Relaxed structures from a DFT study of Mo at the Σ11 (113)[1-10] symmetric tilt grain boundary in fcc Ir

They can include metastable forms and reference structures, such as a clean host or a free molecule. Learned potentials proposed many of the starting structures, and made any amorphous part.

A periodic cell (Ir107Mo), relaxed in r2SCAN:
108
Lattice="11.5349 0 0 0 11.5349 0 0 0 11.5349" pbc="T T T"
Ir 0 -0.001 -0.001
Ir 3.844 0 0.001
Mo 7.689 0 0
Ir 1.922 1.921 0
Ir 5.778 1.911 0
Ir 9.601 1.911 0
Ir 7.69 3.844 0.001
Ir 0.017 3.862 0
Ir 3.827 3.863 -0.001
Ir 1.922 5.767 0
Ir 5.769 5.767 0
Ir 9.61 5.767 0
Ir 0.017 7.671 0.001
Ir 3.827 7.672 0
Ir 7.689 7.69 0
Ir 1.922 9.614 0
Ir 5.778 9.624 0
Ir 9.601 9.623 0.001
Ir 1.922 -0.001 1.921
Ir 5.777 0 1.913
Ir 9.602 -0.001 1.913
Ir 3.848 1.922 1.922
Ir 7.689 1.912 1.912
Ir 11.531 1.922 1.923
Ir 1.922 3.842 1.926
Ir 5.767 3.841 1.922
Ir 9.612 3.841 1.922
Ir 3.847 5.767 1.926
Ir 7.69 5.768 1.921
Ir 11.532 5.767 1.926
Ir 1.922 7.692 1.926
Ir 5.768 7.693 1.922
Ir 9.612 7.693 1.922
Ir 3.848 9.612 1.922
Ir 7.69 9.623 1.911
Ir 11.531 9.613 1.922
Ir 7.689 -0.001 3.845
Ir 1.922 1.925 3.843
Ir 5.767 1.923 3.842
Ir 9.612 1.921 3.842
Ir 3.846 3.843 3.843
Ir 11.533 3.843 3.843
Ir 1.922 5.767 3.847
Ir 5.763 5.768 3.843
Ir 9.616 5.767 3.843
Ir 3.846 7.691 3.843
Ir 11.533 7.691 3.843
Ir 1.922 9.609 3.844
Ir 5.767 9.613 3.842
Ir 9.611 9.613 3.842
Ir 0.017 0 3.862
Ir 3.827 -0.001 3.863
Ir 7.689 3.862 3.863
Ir 7.69 7.672 3.863
Ir 1.922 0 5.768
Ir 5.769 0 5.767
Ir 9.61 0 5.768
Ir 3.846 1.925 5.768
Ir 7.69 1.921 5.768
Ir 11.532 1.925 5.768
Ir 1.922 3.846 5.768
Ir 5.764 3.843 5.768
Ir 9.616 3.843 5.768
Ir 0.001 5.767 5.768
Ir 3.843 5.767 5.768
Ir 7.689 5.767 5.768
Ir 1.922 7.689 5.768
Ir 5.763 7.692 5.768
Ir 9.615 7.692 5.767
Ir 3.847 9.609 5.768
Ir 7.689 9.614 5.768
Ir 11.533 9.609 5.768
Ir 0.017 0 7.672
Ir 3.827 -0.001 7.673
Ir 7.69 0 7.69
Ir 1.922 1.926 7.692
Ir 5.768 1.922 7.693
Ir 9.612 1.922 7.693
Ir 3.846 3.843 7.692
Ir 11.533 3.843 7.692
Ir 7.689 3.863 7.672
Ir 1.922 5.767 7.688
Ir 5.763 5.768 7.692
Ir 9.616 5.767 7.692
Ir 3.846 7.691 7.692
Ir 7.69 7.672 7.672
Ir 11.533 7.691 7.692
Ir 1.922 9.609 7.692
Ir 5.767 9.613 7.693
Ir 9.612 9.612 7.693
Ir 1.922 0 9.615
Ir 5.777 0 9.623
Ir 9.602 0 9.623
Ir 3.848 1.922 9.613
Ir 7.689 1.912 9.624
Ir 11.531 1.923 9.613
Ir 1.922 3.842 9.61
Ir 5.767 3.841 9.613
Ir 9.611 3.841 9.613
Ir 3.847 5.767 9.609
Ir 7.689 5.767 9.615
Ir 11.532 5.767 9.609
Ir 1.922 7.692 9.609
Ir 5.767 7.694 9.613
Ir 9.612 7.693 9.613
Ir 3.848 9.613 9.613
Ir 7.69 9.623 9.623
Ir 11.531 9.612 9.613

A periodic cell (Ir108Mo), relaxed in r2SCAN:
109
Lattice="11.5349 0 0 0 11.5349 0 0 0 11.5349" pbc="T T T"
Ir 7.605 9.619 1.59
Ir 0.08 9.617 1.666
Ir 1.919 0.014 1.909
Ir 5.761 0.013 1.909
Ir 3.834 1.941 1.901
Ir 0 1.958 1.896
Ir 7.679 1.964 1.873
Ir 1.92 3.852 1.91
Ir 5.756 3.851 1.906
Ir 9.606 3.852 1.905
Ir 0.001 5.746 1.896
Ir 7.678 5.74 1.873
Ir 3.833 5.762 1.901
Ir 1.92 7.69 1.909
Ir 5.759 7.689 1.909
Ir 3.834 9.619 1.919
Ir 9.61 7.736 1.957
Ir 9.61 11.5 1.959
Ir 3.834 0.007 3.84
Ir 0.085 0.264 3.838
Ir 7.608 0.33 3.842
Ir 1.984 1.967 3.84
Ir 5.669 1.973 3.838
Ir 9.616 1.972 3.84
Ir 0.004 3.851 3.839
Ir 3.837 3.852 3.84
Ir 7.669 3.852 3.84
Ir 1.981 5.738 3.84
Ir 5.667 5.73 3.839
Ir 9.616 5.731 3.839
Ir 0.081 7.444 3.837
Ir 7.606 7.372 3.841
Ir 3.834 7.697 3.84
Ir 1.908 9.618 3.838
Ir 5.669 9.62 3.841
Mo 8.338 9.617 3.831
Ir 10.552 9.624 3.847
Ir 9.608 7.738 5.719
Ir 9.609 11.5 5.721
Ir 1.919 0.013 5.77
Ir 5.759 0.015 5.771
Ir 3.835 1.942 5.778
Ir 0.001 1.956 5.784
Ir 7.678 1.964 5.806
Ir 1.921 3.852 5.769
Ir 5.757 3.852 5.772
Ir 9.608 3.851 5.774
Ir 0 5.747 5.783
Ir 7.678 5.737 5.806
Ir 3.834 5.762 5.778
Ir 1.918 7.69 5.77
Ir 5.759 7.689 5.77
Ir 3.834 9.619 5.761
Ir 0.085 9.619 6.02
Ir 7.609 9.62 6.082
Ir 0.002 0.029 7.714
Ir 3.834 0.023 7.698
Ir 7.68 0.051 7.719
Ir 1.914 1.938 7.692
Ir 5.758 1.94 7.695
Ir 9.612 1.939 7.694
Ir 3.836 3.852 7.696
Ir 7.686 3.851 7.692
Ir 11.527 3.851 7.681
Ir 1.914 5.766 7.693
Ir 5.759 5.764 7.694
Ir 9.612 5.764 7.694
Ir 0 7.676 7.713
Ir 3.833 7.681 7.697
Ir 7.68 7.652 7.719
Ir 1.984 9.62 7.724
Ir 5.669 9.618 7.728
Ir 9.615 9.618 7.727
Ir 1.921 0.013 9.608
Ir 5.756 0.018 9.606
Ir 9.607 0.017 9.606
Ir 3.836 1.94 9.607
Ir 7.688 1.935 9.607
Ir 11.528 1.926 9.607
Ir 1.901 3.851 9.607
Ir 5.77 3.853 9.607
Ir 9.611 3.852 9.607
Ir 3.838 5.763 9.607
Ir 7.687 5.768 9.606
Ir 11.527 5.777 9.607
Ir 1.921 7.689 9.608
Ir 5.756 7.687 9.606
Ir 9.606 7.686 9.607
Ir 0.005 9.62 9.607
Ir 3.838 9.619 9.607
Ir 7.668 9.618 9.607
Ir -0.001 0.028 11.502
Ir 3.834 0.023 11.516
Ir 7.68 0.051 11.494
Ir 1.912 1.938 11.521
Ir 5.758 1.939 11.519
Ir 9.612 1.939 11.519
Ir 3.837 3.852 11.518
Ir 7.688 3.853 11.523
Ir 11.528 3.852 11.532
Ir 1.913 5.765 11.521
Ir 5.757 5.764 11.521
Ir 9.613 5.764 11.52
Ir 0 7.675 11.502
Ir 3.833 7.681 11.516
Ir 7.677 7.651 11.493
Ir 1.982 9.62 11.495
Ir 5.666 9.619 11.483
Ir 9.616 9.62 11.486

A periodic cell (Ir153Mo), relaxed in r2SCAN with the first 21 atoms held:
154
Lattice="9.5158 -4.5086 0 0 9.0173 0 0 0 25.7641" pbc="T T T"
Ir 7.477 -2.276 0
Ir 0.68 2.233 0
Ir 3.399 2.233 0
Ir 6.117 2.233 0
Ir 8.836 2.233 0
Ir 2.039 6.741 0
Ir 4.758 6.741 0
Ir 2.039 0.203 1.291
Ir 4.758 0.203 1.291
Ir 7.477 0.203 1.291
Ir 0.68 4.712 1.291
Ir 3.399 4.712 1.291
Ir 6.117 4.712 1.291
Ir 8.836 4.712 1.291
Ir 2.039 0.203 24.473
Ir 4.758 0.203 24.473
Ir 7.477 0.203 24.473
Ir 0.68 4.712 24.473
Ir 3.399 4.712 24.473
Ir 6.117 4.712 24.473
Ir 8.836 4.712 24.473
Ir 6.119 -1.839 2.34
Ir 8.839 -1.839 2.341
Ir 2.042 2.669 2.343
Ir 4.76 2.67 2.342
Ir 7.481 2.669 2.34
Ir 0.683 7.179 2.342
Ir 3.401 7.179 2.342
Ir 0.679 0.622 3.557
Ir 3.396 0.622 3.556
Ir 6.117 0.621 3.555
Ir 8.836 0.62 3.556
Ir 2.038 5.129 3.557
Ir 4.757 5.129 3.556
Ir 7.475 5.129 3.555
Ir 4.756 -1.435 4.693
Ir 7.475 -1.435 4.693
Ir 0.678 3.072 4.696
Ir 3.398 3.073 4.696
Ir 6.118 3.074 4.693
Ir 8.836 3.073 4.693
Ir 2.039 7.582 4.698
Ir 8.827 -3.484 5.847
Ir 4.77 1.025 5.848
Ir 2.041 1.032 5.871
Ir 7.479 1.026 5.865
Ir 0.68 5.536 5.866
Ir 3.401 5.536 5.866
Ir 6.119 5.534 5.866
Ir 3.397 -1.017 7.016
Ir 6.117 -1.021 7.02
Ir 8.836 -1.023 7.018
Ir 2.038 3.488 7.018
Ir 4.756 3.485 7.018
Ir 7.475 3.487 7.021
Ir 0.679 8.001 7.016
Ir 7.481 -3.066 8.19
Ir 0.689 1.444 8.2
Ir 3.392 1.443 8.2
Ir 6.115 1.443 8.191
Ir 8.833 1.457 8.181
Ir 2.041 5.934 8.18
Ir 4.763 5.965 8.181
Ir 2.041 -0.609 9.327
Ir 4.755 -0.612 9.328
Ir 7.478 -0.613 9.327
Ir 0.684 3.883 9.324
Ir 3.397 3.883 9.324
Ir 6.12 3.895 9.327
Ir 8.842 3.896 9.328
Ir 6.09 -2.662 10.542
Ir 8.848 -2.662 10.537
Ir 4.743 1.847 10.536
Ir 7.501 1.847 10.541
Ir 0.689 6.353 10.546
Ir 3.385 6.352 10.546
Mo 2.037 1.844 10.561
Ir 0.687 -0.184 11.584
Ir 3.391 -0.184 11.583
Ir 6.116 -0.197 11.59
Ir 8.839 -0.198 11.59
Ir 2.039 4.286 11.581
Ir 4.755 4.31 11.591
Ir 7.478 4.312 11.59
Ir 4.773 -2.258 12.892
Ir 7.482 -2.229 12.882
Ir 8.827 2.249 12.892
Ir 0.693 2.286 12.874
Ir 3.391 2.287 12.873
Ir 6.118 2.279 12.882
Ir 2.042 6.816 12.894
Ir 0.677 -0.201 14.167
Ir 3.406 -0.201 14.167
Ir 6.12 -0.202 14.17
Ir 8.837 -0.207 14.172
Ir 2.041 4.311 14.17
Ir 4.763 4.302 14.172
Ir 7.48 4.307 14.17
Ir 6.119 -2.667 15.229
Ir 8.828 -2.674 15.236
Ir 2.039 1.842 15.22
Ir 4.766 1.835 15.235
Ir 7.476 1.841 15.229
Ir 0.681 6.35 15.219
Ir 3.399 6.35 15.218
Ir 2.041 -0.618 16.438
Ir 4.759 -0.62 16.438
Ir 7.478 -0.619 16.44
Ir 0.681 3.89 16.438
Ir 3.4 3.889 16.439
Ir 6.12 3.89 16.44
Ir 8.838 3.888 16.438
Ir 7.477 -3.071 17.579
Ir 0.681 1.437 17.576
Ir 3.398 1.437 17.575
Ir 6.118 1.437 17.58
Ir 8.838 1.436 17.578
Ir 2.039 5.947 17.577
Ir 4.757 5.945 17.577
Ir 3.399 -1.024 18.747
Ir 6.118 -1.025 18.748
Ir 8.838 -1.026 18.747
Ir 2.04 3.484 18.747
Ir 4.758 3.483 18.747
Ir 7.478 3.483 18.749
Ir 0.681 7.993 18.746
Ir 8.839 -3.484 19.901
Ir 2.041 1.025 19.899
Ir 4.759 1.025 19.9
Ir 7.477 1.026 19.897
Ir 0.682 5.534 19.898
Ir 3.401 5.534 19.898
Ir 6.121 5.534 19.896
Ir 4.761 -1.439 21.069
Ir 7.48 -1.438 21.069
Ir 0.683 3.07 21.069
Ir 3.401 3.07 21.069
Ir 6.12 3.071 21.07
Ir 8.839 3.07 21.069
Ir 2.042 7.579 21.068
Ir 0.681 0.618 22.207
Ir 3.4 0.618 22.207
Ir 6.118 0.619 22.205
Ir 8.837 0.619 22.207
Ir 2.04 5.128 22.207
Ir 4.759 5.127 22.207
Ir 7.477 5.128 22.206
Ir 6.119 -1.838 23.422
Ir 8.838 -1.838 23.421
Ir 2.041 2.67 23.422
Ir 4.76 2.67 23.421
Ir 7.479 2.67 23.422
Ir 0.682 7.178 23.422
Ir 3.4 7.178 23.421

A periodic cell (Ir153Mo), relaxed in r2SCAN with the first 21 atoms held:
154
Lattice="9.5158 -4.5086 0 0 9.0173 0 0 0 25.7641" pbc="T T T"
Ir 7.477 -2.276 0
Ir 0.68 2.233 0
Ir 3.399 2.233 0
Ir 6.117 2.233 0
Ir 8.836 2.233 0
Ir 2.039 6.741 0
Ir 4.758 6.741 0
Ir 2.039 0.203 1.291
Ir 4.758 0.203 1.291
Ir 7.477 0.203 1.291
Ir 0.68 4.712 1.291
Ir 3.399 4.712 1.291
Ir 6.117 4.712 1.291
Ir 8.836 4.712 1.291
Ir 2.039 0.203 24.473
Ir 4.758 0.203 24.473
Ir 7.477 0.203 24.473
Ir 0.68 4.712 24.473
Ir 3.399 4.712 24.473
Ir 6.117 4.712 24.473
Ir 8.836 4.712 24.473
Ir 6.12 -1.838 2.342
Ir 8.839 -1.839 2.34
Ir 2.043 2.67 2.341
Ir 4.759 2.67 2.341
Ir 7.478 2.67 2.34
Ir 0.682 7.179 2.342
Ir 3.401 7.178 2.341
Ir 0.68 0.621 3.555
Ir 3.398 0.622 3.561
Ir 6.115 0.621 3.556
Ir 8.834 0.623 3.556
Ir 2.038 5.129 3.558
Ir 4.757 5.129 3.558
Ir 7.476 5.131 3.557
Ir 4.757 -1.436 4.696
Ir 7.476 -1.438 4.695
Ir 0.668 3.072 4.676
Ir 3.398 3.077 4.698
Ir 6.127 3.072 4.675
Ir 8.836 3.07 4.695
Ir 2.039 7.581 4.696
Ir 8.837 -3.478 5.866
Ir 2.044 1.033 5.868
Ir 4.756 1.033 5.868
Ir 7.479 1.031 5.867
Ir 0.684 5.538 5.868
Ir 3.4 5.533 5.864
Ir 6.116 5.537 5.869
Ir 3.397 -1.046 7.008
Ir 6.122 -1.001 7.006
Ir 8.837 -1.02 7.015
Ir 2.044 3.487 7.028
Ir 4.75 3.488 7.029
Ir 7.473 3.489 7.014
Ir 0.672 8.016 7.006
Ir 7.476 -3.068 8.187
Ir 0.683 1.444 8.187
Ir 6.117 1.445 8.188
Ir 8.839 1.441 8.187
Ir 3.4 1.457 8.2
Ir 2.052 5.935 8.198
Ir 4.749 5.935 8.198
Ir 2.047 -0.614 9.326
Ir 4.753 -0.614 9.325
Ir 7.453 -0.617 9.323
Ir 0.696 3.893 9.322
Mo 3.4 3.9 9.344
Ir 6.103 3.893 9.321
Ir 8.862 3.892 9.323
Ir 6.116 -2.669 10.535
Ir 8.838 -2.669 10.537
Ir 7.472 1.839 10.537
Ir 2.045 1.86 10.54
Ir 4.749 1.861 10.539
Ir 0.678 6.348 10.535
Ir 3.397 6.343 10.536
Ir 0.676 -0.219 11.598
Ir 3.398 -0.173 11.603
Ir 6.12 -0.219 11.597
Ir 8.832 -0.204 11.583
Ir 2.024 4.318 11.589
Ir 4.774 4.319 11.589
Ir 7.481 4.304 11.584
Ir 4.76 -2.231 12.878
Ir 7.477 -2.228 12.88
Ir 0.681 2.281 12.881
Ir 3.402 2.283 12.879
Ir 6.122 2.28 12.882
Ir 8.842 2.28 12.88
Ir 2.043 6.786 12.878
Ir 0.682 -0.198 14.175
Ir 3.401 -0.206 14.176
Ir 6.12 -0.198 14.175
Ir 8.84 -0.199 14.171
Ir 2.048 4.305 14.181
Ir 4.754 4.304 14.182
Ir 7.478 4.31 14.171
Ir 6.118 -2.669 15.224
Ir 8.835 -2.668 15.222
Ir 2.039 1.84 15.224
Ir 4.76 1.84 15.224
Ir 7.479 1.841 15.222
Ir 0.68 6.348 15.224
Ir 3.4 6.349 15.223
Ir 2.041 -0.618 16.44
Ir 4.76 -0.618 16.44
Ir 7.479 -0.618 16.439
Ir 0.681 3.891 16.439
Ir 6.12 3.89 16.439
Ir 8.837 3.891 16.44
Ir 3.401 3.889 16.451
Ir 7.477 -3.069 17.577
Ir 0.679 1.439 17.576
Ir 3.399 1.438 17.577
Ir 6.118 1.439 17.576
Ir 8.837 1.439 17.576
Ir 2.039 5.949 17.578
Ir 4.759 5.949 17.578
Ir 3.399 -1.024 18.749
Ir 6.119 -1.024 18.748
Ir 8.837 -1.025 18.748
Ir 2.04 3.484 18.746
Ir 4.759 3.485 18.747
Ir 7.477 3.484 18.748
Ir 0.68 7.993 18.748
Ir 8.838 -3.483 19.898
Ir 2.041 1.026 19.899
Ir 4.76 1.026 19.899
Ir 7.479 1.026 19.898
Ir 0.682 5.534 19.898
Ir 3.4 5.534 19.9
Ir 6.119 5.534 19.898
Ir 4.76 -1.438 21.068
Ir 7.479 -1.438 21.07
Ir 0.682 3.071 21.07
Ir 3.401 3.071 21.07
Ir 6.12 3.071 21.07
Ir 8.838 3.071 21.07
Ir 2.041 7.58 21.068
Ir 0.68 0.62 22.207
Ir 3.399 0.619 22.207
Ir 6.119 0.619 22.207
Ir 8.837 0.619 22.207
Ir 2.04 5.128 22.207
Ir 4.759 5.128 22.207
Ir 7.477 5.128 22.207
Ir 6.119 -1.838 23.421
Ir 8.838 -1.839 23.423
Ir 2.041 2.67 23.421
Ir 4.76 2.67 23.421
Ir 7.479 2.67 23.423
Ir 0.682 7.179 23.42
Ir 3.401 7.179 23.422

A periodic cell (Ir153Mo), relaxed in r2SCAN with the first 21 atoms held:
154
Lattice="9.5158 -4.5086 0 0 9.0173 0 0 0 25.7641" pbc="T T T"
Ir 7.477 -2.276 0
Ir 0.68 2.233 0
Ir 3.399 2.233 0
Ir 6.117 2.233 0
Ir 8.836 2.233 0
Ir 2.039 6.741 0
Ir 4.758 6.741 0
Ir 2.039 0.203 1.291
Ir 4.758 0.203 1.291
Ir 7.477 0.203 1.291
Ir 0.68 4.712 1.291
Ir 3.399 4.712 1.291
Ir 6.117 4.712 1.291
Ir 8.836 4.712 1.291
Ir 2.039 0.203 24.473
Ir 4.758 0.203 24.473
Ir 7.477 0.203 24.473
Ir 0.68 4.712 24.473
Ir 3.399 4.712 24.473
Ir 6.117 4.712 24.473
Ir 8.836 4.712 24.473
Ir 6.122 -1.837 2.347
Ir 8.84 -1.84 2.34
Ir 2.042 2.67 2.341
Ir 4.759 2.669 2.34
Ir 7.477 2.671 2.348
Ir 0.681 7.178 2.342
Ir 3.402 7.178 2.343
Ir 0.68 0.621 3.557
Ir 3.396 0.621 3.557
Ir 6.115 0.62 3.556
Ir 8.837 0.619 3.557
Ir 2.038 5.128 3.557
Ir 4.755 5.128 3.557
Ir 7.477 5.129 3.556
Ir 4.757 -1.437 4.693
Ir 7.476 -1.436 4.69
Ir 0.682 3.074 4.696
Ir 3.395 3.074 4.695
Ir 6.116 3.072 4.69
Ir 8.836 3.072 4.693
Ir 2.039 7.58 4.694
Ir 8.84 -3.482 5.864
Ir 2.041 1.029 5.869
Ir 4.758 1.027 5.864
Ir 7.479 1.027 5.863
Ir 0.681 5.534 5.868
Ir 3.401 5.535 5.868
Ir 6.119 5.536 5.863
Ir 3.398 -1.024 7.017
Ir 6.116 -1.026 7.017
Ir 8.821 -1.027 6.996
Ir 2.038 3.491 7.025
Ir 4.772 3.482 6.995
Ir 7.476 3.483 7.016
Ir 0.678 7.993 7.017
Ir 7.476 -3.066 8.188
Ir 0.684 1.445 8.189
Ir 3.397 1.445 8.189
Ir 6.121 1.443 8.187
Ir 8.842 1.438 8.191
Ir 2.041 5.949 8.184
Ir 4.756 5.946 8.191
Ir 2.041 -0.64 9.318
Ir 4.763 -0.597 9.313
Ir 7.482 -0.612 9.324
Ir 0.697 3.892 9.349
Ir 3.384 3.891 9.349
Ir 6.115 3.896 9.324
Ir 8.834 3.913 9.313
Ir 6.113 -2.664 10.54
Ir 8.836 -2.665 10.535
Ir 4.756 1.844 10.535
Ir 7.479 1.844 10.54
Ir 2.038 1.862 10.562
Ir 0.685 6.339 10.557
Ir 3.39 6.339 10.556
Ir 0.684 -0.199 11.585
Ir 3.393 -0.2 11.586
Ir 6.098 -0.2 11.589
Ir 8.843 -0.209 11.593
Mo 2.039 4.312 11.599
Ir 4.752 4.3 11.592
Ir 7.495 4.309 11.59
Ir 4.761 -2.231 12.882
Ir 7.475 -2.227 12.881
Ir 0.659 2.274 12.874
Ir 3.424 2.274 12.874
Ir 6.124 2.281 12.881
Ir 8.838 2.277 12.882
Ir 2.042 6.798 12.879
Ir 2.042 4.33 14.147
Ir 0.684 -0.201 14.178
Ir 3.4 -0.2 14.178
Ir 6.115 -0.201 14.171
Ir 8.844 -0.199 14.172
Ir 4.755 4.31 14.172
Ir 7.484 4.308 14.171
Ir 6.118 -2.667 15.223
Ir 8.839 -2.664 15.227
Ir 2.04 1.85 15.215
Ir 4.756 1.845 15.227
Ir 7.478 1.842 15.223
Ir 0.681 6.347 15.227
Ir 3.398 6.346 15.228
Ir 2.041 -0.617 16.442
Ir 4.759 -0.616 16.44
Ir 7.477 -0.616 16.435
Ir 6.12 3.892 16.435
Ir 8.839 3.892 16.44
Ir 0.678 3.886 16.451
Ir 3.404 3.886 16.451
Ir 7.476 -3.068 17.578
Ir 0.68 1.439 17.575
Ir 3.399 1.439 17.575
Ir 6.119 1.44 17.578
Ir 8.836 1.44 17.574
Ir 2.039 5.946 17.578
Ir 4.759 5.949 17.575
Ir 3.4 -1.025 18.749
Ir 6.118 -1.024 18.748
Ir 8.836 -1.023 18.747
Ir 2.04 3.485 18.749
Ir 4.76 3.485 18.747
Ir 7.478 3.485 18.747
Ir 0.681 7.993 18.748
Ir 8.838 -3.483 19.899
Ir 2.041 1.026 19.898
Ir 4.76 1.026 19.899
Ir 7.479 1.027 19.899
Ir 0.681 5.534 19.9
Ir 3.401 5.534 19.899
Ir 6.119 5.535 19.899
Ir 4.761 -1.437 21.07
Ir 7.481 -1.437 21.067
Ir 0.683 3.071 21.07
Ir 3.401 3.071 21.07
Ir 6.118 3.072 21.067
Ir 8.838 3.071 21.069
Ir 2.041 7.58 21.07
Ir 0.68 0.62 22.207
Ir 3.4 0.62 22.207
Ir 6.118 0.619 22.207
Ir 8.837 0.619 22.207
Ir 2.04 5.128 22.207
Ir 4.759 5.129 22.207
Ir 7.477 5.128 22.207
Ir 6.119 -1.838 23.423
Ir 8.838 -1.838 23.422
Ir 2.041 2.67 23.422
Ir 4.76 2.67 23.421
Ir 7.479 2.67 23.423
Ir 0.682 7.179 23.42
Ir 3.4 7.179 23.421

A periodic cell (Ir153Mo), relaxed in r2SCAN with the first 21 atoms held:
154
Lattice="9.5158 -4.5086 0 0 9.0173 0 0 0 25.7641" pbc="T T T"
Ir 7.477 -2.276 0
Ir 0.68 2.233 0
Ir 3.399 2.233 0
Ir 6.117 2.233 0
Ir 8.836 2.233 0
Ir 2.039 6.741 0
Ir 4.758 6.741 0
Ir 2.039 0.203 1.291
Ir 4.758 0.203 1.291
Ir 7.477 0.203 1.291
Ir 0.68 4.712 1.291
Ir 3.399 4.712 1.291
Ir 6.117 4.712 1.291
Ir 8.836 4.712 1.291
Ir 2.039 0.203 24.473
Ir 4.758 0.203 24.473
Ir 7.477 0.203 24.473
Ir 0.68 4.712 24.473
Ir 3.399 4.712 24.473
Ir 6.117 4.712 24.473
Ir 8.836 4.712 24.473
Ir 6.12 -1.839 2.342
Ir 8.839 -1.838 2.343
Ir 2.042 2.671 2.341
Ir 4.76 2.671 2.342
Ir 7.479 2.67 2.342
Ir 0.682 7.178 2.341
Ir 3.401 7.179 2.343
Ir 0.679 0.621 3.555
Ir 3.397 0.62 3.555
Ir 6.115 0.621 3.555
Ir 8.832 0.621 3.558
Ir 2.038 5.129 3.557
Ir 4.757 5.129 3.557
Ir 7.479 5.13 3.558
Ir 4.756 -1.436 4.695
Ir 7.475 -1.436 4.692
Ir 0.679 3.073 4.693
Ir 3.397 3.072 4.694
Ir 6.116 3.073 4.694
Ir 8.836 3.072 4.692
Ir 2.039 7.581 4.694
Ir 8.837 -3.482 5.862
Ir 2.042 1.028 5.863
Ir 4.758 1.027 5.863
Ir 7.479 1.027 5.862
Ir 0.682 5.536 5.864
Ir 3.4 5.535 5.864
Ir 6.118 5.535 5.864
Ir 3.398 -1.022 7.019
Ir 6.116 -1.023 7.014
Ir 8.834 -1.022 7.016
Ir 2.037 3.485 7.016
Ir 4.758 3.485 7.016
Ir 7.477 3.487 7.015
Ir 0.679 7.995 7.013
Ir 7.478 -3.072 8.188
Ir 0.671 1.44 8.166
Ir 3.4 1.442 8.19
Ir 6.129 1.439 8.166
Ir 8.837 1.437 8.187
Ir 2.04 5.948 8.187
Ir 4.76 5.948 8.188
Ir 2.042 -0.613 9.327
Ir 4.758 -0.614 9.327
Ir 7.479 -0.613 9.327
Ir 0.685 3.893 9.327
Ir 3.4 3.887 9.319
Ir 6.115 3.892 9.326
Ir 8.836 3.895 9.327
Ir 8.838 -2.663 10.54
Ir 6.129 -2.645 10.529
Ir 7.471 1.846 10.54
Ir 3.397 6.331 10.525
Ir 0.664 6.372 10.53
Ir 2.044 1.844 10.556
Ir 4.749 1.845 10.555
Ir 0.685 -0.192 11.592
Ir 3.398 -0.197 11.596
Ir 6.111 -0.192 11.593
Ir 8.841 -0.197 11.592
Ir 2.055 4.298 11.593
Ir 4.741 4.296 11.593
Ir 7.471 4.312 11.591
Ir 4.759 -2.237 12.88
Ir 7.453 -2.229 12.88
Ir 0.688 2.287 12.881
Mo 3.402 2.287 12.881
Ir 6.114 2.287 12.88
Ir 8.865 2.28 12.881
Ir 2.044 6.781 12.88
Ir 0.689 -0.195 14.172
Ir 3.402 -0.201 14.168
Ir 6.115 -0.195 14.172
Ir 8.844 -0.2 14.172
Ir 2.059 4.293 14.171
Ir 4.745 4.296 14.171
Ir 7.475 4.309 14.171
Ir 8.841 -2.665 15.223
Ir 6.132 -2.647 15.232
Ir 2.047 1.843 15.207
Ir 4.752 1.843 15.206
Ir 7.474 1.844 15.223
Ir 3.399 6.33 15.237
Ir 0.667 6.369 15.232
Ir 2.042 -0.614 16.437
Ir 4.758 -0.614 16.436
Ir 7.48 -0.614 16.437
Ir 0.685 3.892 16.437
Ir 3.401 3.887 16.444
Ir 6.116 3.892 16.436
Ir 8.837 3.895 16.437
Ir 7.477 -3.072 17.576
Ir 0.67 1.439 17.596
Ir 3.399 1.442 17.573
Ir 6.128 1.438 17.597
Ir 8.836 1.436 17.575
Ir 2.039 5.947 17.576
Ir 4.759 5.948 17.575
Ir 3.4 -1.023 18.744
Ir 8.836 -1.023 18.748
Ir 2.039 3.484 18.747
Ir 4.76 3.484 18.747
Ir 7.479 3.486 18.748
Ir 0.681 7.993 18.75
Ir 6.118 -1.024 18.75
Ir 8.837 -3.483 19.901
Ir 2.043 1.026 19.9
Ir 4.759 1.027 19.9
Ir 7.479 1.026 19.902
Ir 0.682 5.535 19.899
Ir 3.4 5.534 19.899
Ir 6.119 5.534 19.899
Ir 4.76 -1.438 21.069
Ir 7.479 -1.438 21.072
Ir 0.683 3.071 21.07
Ir 3.401 3.07 21.069
Ir 6.12 3.071 21.07
Ir 8.839 3.071 21.072
Ir 2.042 7.58 21.069
Ir 0.681 0.619 22.208
Ir 3.4 0.619 22.209
Ir 6.118 0.619 22.208
Ir 8.834 0.62 22.205
Ir 2.04 5.127 22.206
Ir 4.759 5.128 22.206
Ir 7.48 5.129 22.206
Ir 6.12 -1.839 23.422
Ir 8.839 -1.838 23.422
Ir 2.042 2.67 23.423
Ir 4.76 2.67 23.422
Ir 7.479 2.67 23.422
Ir 0.682 7.178 23.423
Ir 3.401 7.179 23.42
